Relaxed structures: Fd-3m Ge(100) on Imma SiB3(010)

6 cells of Ge(100) on 2 of SiB3(010), with [011] along [100]; the film is strained by +4.4% and +3.3% in the plane and −3.5% along its normal. The learned potential PET-MAD placed the film on the substrate, for up to three pairs of terminations. DFT then relaxed up to 6 Å on each side of the interface, with the rest of the substrate held and the rest of the film rigid, and the same atoms of each slab alone.

The interface (B192Ge96H12Si64), relaxed in r2SCAN+rVV10:
364
Lattice="0 8.3524 0 -12.3993 0 0 0 0 60.48" pbc="T T F"
Si -6.38 2.188 6.709
Si -0.181 2.188 6.709
Si -8.672 2.213 7.114
Si -2.472 2.213 7.114
Si -6.202 0.407 8.105
Si -0.002 0.407 8.105
Si -9.319 4.143 8.063
Si -3.119 4.143 8.063
B -9.257 0.926 8.598
B -3.057 0.926 8.598
B -6.242 3.218 8.593
B -0.043 3.218 8.593
B -9.27 7.538 8.729
B -3.07 7.538 8.729
B -6.247 4.951 8.762
B -0.047 4.951 8.762
B -10.704 0.028 9.068
B -4.505 0.028 9.068
B -11.004 4.169 9.073
B -4.804 4.169 9.073
B -7.66 4.168 9.176
B -1.46 4.168 9.176
B -7.855 8.35 9.174
B -1.655 8.35 9.174
B -10.263 1.465 10.017
B -4.063 1.465 10.017
B -11.429 2.712 10.015
B -5.229 2.712 10.015
B -11.456 5.649 9.986
B -5.256 5.649 9.986
B -10.282 6.888 9.975
B -8.34 6.876 10.042
B -4.083 6.888 9.975
B -2.141 6.876 10.042
B -8.329 1.456 10.079
B -2.129 1.456 10.079
B -7.17 2.706 10.095
B -0.97 2.706 10.095
B -7.161 5.648 10.05
B -0.961 5.648 10.05
B -10.971 4.192 10.892
B -4.771 4.192 10.892
B -10.735 8.346 10.886
B -4.536 8.346 10.886
B -7.587 4.184 10.981
B -1.388 4.184 10.981
B -7.924 8.328 10.975
B -1.724 8.328 10.975
B -9.332 0.897 11.439
B -3.132 0.897 11.439
B -12.37 3.274 11.44
B -6.17 3.274 11.44
B -12.374 5.107 11.441
B -6.175 5.107 11.441
B -9.339 7.417 11.43
B -3.14 7.417 11.43
Si -9.285 4.177 11.972
Si -3.085 4.177 11.972
Si -6.223 8.349 11.968
Si -0.023 8.349 11.968
Si -9.693 1.936 13.155
Si -3.494 1.936 13.155
Si -12.005 2.24 13.155
Si -5.806 2.24 13.155
Si -12.005 6.112 13.155
Si -5.806 6.112 13.155
Si -9.693 6.417 13.155
Si -3.494 6.417 13.155
Si -6.215 0 14.351
Si -0.016 0 14.351
Si -9.284 4.176 14.351
Si -3.084 4.176 14.351
B -9.315 0.926 14.876
B -3.116 0.926 14.876
B -12.383 3.25 14.876
B -6.184 3.25 14.876
B -12.383 5.103 14.876
B -6.184 5.103 14.876
B -9.315 7.426 14.876
B -3.116 7.426 14.876
B -10.718 0 15.421
B -7.912 0 15.356
B -4.519 0 15.421
B -1.712 0 15.356
B -10.98 4.176 15.421
B -7.587 4.176 15.356
B -4.781 4.176 15.421
B -1.388 4.176 15.356
B -10.262 1.463 16.31
B -8.337 1.463 16.27
B -4.062 1.463 16.31
B -2.137 1.463 16.27
B -11.437 2.713 16.31
B -7.162 2.713 16.27
B -5.237 2.713 16.31
B -0.963 2.713 16.27
B -11.437 5.639 16.31
B -7.162 5.639 16.27
B -5.237 5.639 16.31
B -0.963 5.639 16.27
B -10.262 6.89 16.31
B -8.337 6.89 16.27
B -4.062 6.89 16.31
B -2.137 6.89 16.27
B -10.687 0 17.224
B -7.881 0 17.159
B -4.488 0 17.224
B -1.681 0 17.159
B -11.011 4.176 17.224
B -7.619 4.176 17.159
B -4.812 4.176 17.224
B -1.419 4.176 17.159
B -9.284 0.926 17.704
B -3.084 0.926 17.704
B -6.215 3.25 17.704
B -0.016 3.25 17.704
B -6.215 5.103 17.704
B -0.016 5.103 17.704
B -9.284 7.426 17.704
B -3.084 7.426 17.704
Si -12.383 0 18.23
Si -6.184 0 18.23
Si -9.315 4.176 18.23
Si -3.116 4.176 18.23
Si -8.905 1.936 19.426
Si -2.706 1.936 19.426
Si -6.594 2.24 19.426
Si -0.394 2.24 19.426
Si -6.594 6.112 19.426
Si -0.394 6.112 19.426
Si -8.905 6.417 19.426
Si -2.706 6.417 19.426
Si -12.383 0 20.622
Si -6.184 0 20.622
Si -9.315 4.176 20.622
Si -3.116 4.176 20.622
B -9.284 0.926 21.147
B -3.084 0.926 21.147
B -6.215 3.25 21.147
B -0.016 3.25 21.147
B -6.215 5.103 21.147
B -0.016 5.103 21.147
B -9.284 7.426 21.147
B -3.084 7.426 21.147
B -10.687 0 21.627
B -4.488 0 21.627
B -11.011 4.176 21.627
B -4.812 4.176 21.627
B -7.881 0 21.692
B -1.681 0 21.692
B -7.619 4.176 21.692
B -1.419 4.176 21.692
B -10.262 1.463 22.541
B -4.062 1.463 22.541
B -11.437 2.713 22.541
B -5.237 2.713 22.541
B -11.437 5.639 22.541
B -5.237 5.639 22.541
B -10.262 6.89 22.541
B -4.062 6.89 22.541
B -8.337 1.463 22.581
B -2.137 1.463 22.581
B -7.162 2.713 22.581
B -0.963 2.713 22.581
B -7.162 5.639 22.581
B -0.963 5.639 22.581
B -8.337 6.89 22.581
B -2.137 6.89 22.581
B -10.718 0 23.43
B -4.519 0 23.43
B -10.98 4.176 23.43
B -4.781 4.176 23.43
B -7.912 0 23.495
B -1.712 0 23.495
B -7.587 4.176 23.495
B -1.388 4.176 23.495
B -9.315 0.926 23.975
B -3.116 0.926 23.975
B -12.383 3.25 23.975
B -6.184 3.25 23.975
B -12.383 5.103 23.975
B -6.184 5.103 23.975
B -9.315 7.426 23.975
B -3.116 7.426 23.975
Si -6.215 0 24.501
Si -0.016 0 24.501
Si -9.284 4.176 24.501
Si -3.084 4.176 24.501
Si -9.693 1.936 25.697
Si -3.494 1.936 25.697
Si -12.005 2.24 25.697
Si -5.806 2.24 25.697
Si -12.005 6.112 25.697
Si -5.806 6.112 25.697
Si -9.693 6.417 25.697
Si -3.494 6.417 25.697
Si -6.193 0.001 26.919
Si -0.038 0 26.884
Si -9.27 4.176 26.869
Si -3.1 4.177 26.912
B -9.284 0.928 27.378
B -0.022 3.247 27.377
B -0.022 5.106 27.375
B -9.283 7.424 27.378
B -3.128 0.937 27.465
B -6.167 3.238 27.47
B -6.167 5.112 27.467
B -3.129 7.417 27.465
B -10.698 -0.001 27.871
B -7.9 -0.001 27.89
B -1.724 0 27.938
B -11.003 4.176 27.857
B -7.582 4.175 27.916
B -1.402 4.179 27.892
B -4.513 0 28.032
B -4.774 4.175 28.034
B -10.258 1.461 28.77
B -8.348 1.46 28.804
B -11.437 2.712 28.761
B -7.165 2.702 28.849
B -0.97 2.716 28.8
B -11.436 5.644 28.757
B -0.966 5.643 28.795
B -7.163 5.651 28.844
B -10.256 6.89 28.769
B -8.348 6.89 28.802
B -4.045 1.459 28.932
B -2.147 1.467 28.861
B -5.22 2.706 28.92
B -5.221 5.647 28.914
B -4.045 6.891 28.93
B -2.147 6.885 28.858
B -10.987 4.179 29.594
B -10.716 8.351 29.625
B -7.635 4.179 29.714
B -1.423 4.185 29.696
B -7.897 8.35 29.686
B -1.688 8.349 29.734
B -4.494 8.35 29.849
B -4.763 4.18 29.852
B -9.318 0.883 30.184
B -12.384 3.302 30.152
B -12.38 5.071 30.163
B -9.319 7.457 30.196
B -3.052 0.891 30.345
B -6.23 3.272 30.29
B -6.23 5.086 30.287
B -3.05 7.447 30.359
Si -12.369 8.338 30.683
Si -6.258 0.002 30.796
Si -9.405 4.2 30.794
Si -3.022 4.203 30.918
Ge -12.063 2.145 31.801
Ge -9.667 2.06 31.823
Si -12.019 6.228 31.76
Si -9.704 6.303 31.797
Si -7.348 4.173 31.966
Ge -2.895 2.122 32.064
Si -2.881 6.246 32.051
Ge -6.403 1.898 32.235
Ge -6.41 6.454 32.221
Ge -11.234 8.343 33.02
Ge -1.006 6.223 33.645
Ge -1.035 2.119 33.734
Ge -4.555 6.263 33.708
Ge -8.426 6.363 33.742
Ge -8.381 2.004 33.798
Ge -4.581 2.102 33.751
Ge -8.676 4.192 34.998
Ge -4.65 4.191 35.089
Ge -0.653 4.19 35.06
Ge -4.708 8.348 35.075
Ge -0.686 8.334 35.061
Ge -8.758 8.347 35.165
Ge -10.859 4.183 36.368
Ge -6.711 4.186 36.486
Ge -2.632 4.184 36.516
Ge -10.936 8.35 36.452
Ge -6.72 8.35 36.527
Ge -2.694 8.35 36.51
Ge -10.879 2.091 37.852
Ge -6.747 2.091 37.852
Ge -2.613 2.091 37.852
Ge -10.879 6.267 37.852
Ge -6.747 6.267 37.852
Ge -2.613 6.267 37.852
Ge -8.812 2.091 39.225
Ge -4.679 2.091 39.225
Ge -0.546 2.091 39.225
Ge -8.812 6.268 39.225
Ge -4.679 6.268 39.225
Ge -0.546 6.268 39.225
Ge -8.813 0.003 40.583
Ge -4.68 0.003 40.583
Ge -0.547 0.003 40.583
Ge -8.813 4.179 40.583
Ge -4.68 4.179 40.583
Ge -0.547 4.179 40.583
Ge -10.879 0.003 41.956
Ge -6.746 0.003 41.956
Ge -2.613 0.003 41.956
Ge -10.879 4.179 41.956
Ge -6.746 4.179 41.956
Ge -2.613 4.179 41.956
Ge -10.879 2.091 43.314
Ge -6.747 2.091 43.314
Ge -2.613 2.091 43.314
Ge -10.879 6.267 43.314
Ge -6.747 6.267 43.314
Ge -2.613 6.267 43.314
Ge -8.812 2.091 44.687
Ge -4.679 2.091 44.687
Ge -0.546 2.091 44.687
Ge -8.812 6.268 44.687
Ge -4.679 6.268 44.687
Ge -0.546 6.268 44.687
Ge -8.813 0.003 46.045
Ge -4.68 0.003 46.045
Ge -0.547 0.003 46.045
Ge -8.813 4.179 46.045
Ge -4.68 4.179 46.045
Ge -0.547 4.179 46.045
Ge -10.879 0.003 47.418
Ge -6.746 0.003 47.418
Ge -2.613 0.003 47.418
Ge -10.879 4.179 47.418
Ge -6.746 4.179 47.418
Ge -2.613 4.179 47.418
Ge -10.874 2.092 48.781
Ge -6.741 2.092 48.781
Ge -2.608 2.092 48.781
Ge -10.874 6.268 48.781
Ge -6.741 6.268 48.781
Ge -2.608 6.268 48.781
Ge -8.807 2.094 50.164
Ge -4.674 2.094 50.164
Ge -0.541 2.094 50.164
Ge -8.807 6.27 50.164
Ge -4.674 6.27 50.164
Ge -0.541 6.27 50.164
Ge -8.809 0.006 51.519
Ge -4.676 0.006 51.519
Ge -0.543 0.006 51.519
Ge -8.809 4.182 51.519
Ge -4.676 4.182 51.519
Ge -0.543 4.182 51.519
Ge -10.874 0.012 52.855
Ge -6.741 0.012 52.855
Ge -2.608 0.012 52.855
Ge -10.874 4.189 52.855
Ge -6.741 4.189 52.855
Ge -2.608 4.189 52.855
H -10.878 1.222 53.782
H -6.745 1.222 53.782
H -2.611 1.222 53.782
H -10.874 2.982 53.787
H -6.741 2.982 53.787
H -2.608 2.982 53.787
H -10.878 5.399 53.782
H -6.745 5.399 53.782
H -2.611 5.399 53.782
H -10.874 7.158 53.787
H -6.741 7.158 53.787
H -2.608 7.158 53.787

The strained slab of Fd-3m Ge(100) alone (Ge96H12), relaxed in r2SCAN+rVV10:
108
Lattice="0 8.3524 0 -12.3993 0 0 0 0 35.84" pbc="T T F"
Ge -10.912 1.432 7.08
Ge -2.588 1.434 7.079
Ge -6.751 7.019 7.057
Ge -6.75 1.091 7.85
Ge -10.831 7.402 7.864
Ge -2.669 7.402 7.862
Ge -8.939 2.007 8.609
Ge -4.562 2.008 8.607
Ge -0.551 1.954 8.561
Ge -8.683 6.39 8.61
Ge -4.818 6.39 8.608
Ge -0.551 6.355 8.637
Ge -0.554 4.136 9.908
Ge -8.821 4.196 9.915
Ge -4.686 4.196 9.915
Ge -8.818 0.024 10.178
Ge -4.691 0.024 10.177
Ge -0.555 0.081 10.177
Ge -10.889 4.191 11.36
Ge -6.754 4.186 11.359
Ge -2.619 4.191 11.359
Ge -10.888 0.016 11.528
Ge -2.622 0.016 11.528
Ge -6.755 8.343 11.526
Ge -10.89 2.099 12.822
Ge -6.757 2.099 12.822
Ge -2.624 2.099 12.822
Ge -10.89 6.275 12.822
Ge -6.757 6.275 12.822
Ge -2.624 6.275 12.822
Ge -8.823 2.099 14.195
Ge -4.69 2.099 14.195
Ge -0.557 2.099 14.195
Ge -8.823 6.276 14.195
Ge -4.69 6.276 14.195
Ge -0.557 6.276 14.195
Ge -8.823 0.011 15.553
Ge -4.69 0.011 15.553
Ge -0.557 0.011 15.553
Ge -8.823 4.187 15.553
Ge -4.69 4.187 15.553
Ge -0.557 4.187 15.553
Ge -10.889 0.011 16.926
Ge -6.756 0.011 16.926
Ge -2.623 0.011 16.926
Ge -10.889 4.188 16.926
Ge -6.756 4.188 16.926
Ge -2.623 4.188 16.926
Ge -10.89 2.099 18.284
Ge -6.757 2.099 18.284
Ge -2.624 2.099 18.284
Ge -10.89 6.275 18.284
Ge -6.757 6.275 18.284
Ge -2.624 6.275 18.284
Ge -8.823 2.099 19.657
Ge -4.69 2.099 19.657
Ge -0.557 2.099 19.657
Ge -8.823 6.276 19.657
Ge -4.69 6.276 19.657
Ge -0.557 6.276 19.657
Ge -8.823 0.011 21.015
Ge -4.69 0.011 21.015
Ge -0.557 0.011 21.015
Ge -8.823 4.187 21.015
Ge -4.69 4.187 21.015
Ge -0.557 4.187 21.015
Ge -10.889 0.011 22.387
Ge -6.756 0.011 22.387
Ge -2.623 0.011 22.387
Ge -10.889 4.188 22.387
Ge -6.756 4.188 22.387
Ge -2.623 4.188 22.387
Ge -10.885 2.1 23.75
Ge -6.751 2.1 23.75
Ge -2.618 2.1 23.75
Ge -10.885 6.276 23.75
Ge -6.751 6.276 23.75
Ge -2.618 6.276 23.75
Ge -8.818 2.102 25.134
Ge -4.685 2.102 25.134
Ge -0.551 2.102 25.134
Ge -8.818 6.279 25.134
Ge -4.685 6.279 25.134
Ge -0.551 6.279 25.134
Ge -8.819 0.014 26.488
Ge -4.686 0.014 26.488
Ge -0.553 0.014 26.488
Ge -8.819 4.19 26.488
Ge -4.686 4.19 26.488
Ge -0.553 4.19 26.488
Ge -10.884 0.021 27.825
Ge -6.751 0.021 27.825
Ge -2.618 0.021 27.825
Ge -10.884 4.197 27.825
Ge -6.751 4.197 27.825
Ge -2.618 4.197 27.825
H -10.888 1.231 28.751
H -6.755 1.231 28.751
H -2.622 1.231 28.751
H -10.885 2.99 28.756
H -6.752 2.99 28.756
H -2.618 2.99 28.756
H -10.888 5.407 28.751
H -6.755 5.407 28.751
H -2.622 5.407 28.751
H -10.885 7.166 28.756
H -6.752 7.166 28.756
H -2.618 7.166 28.756
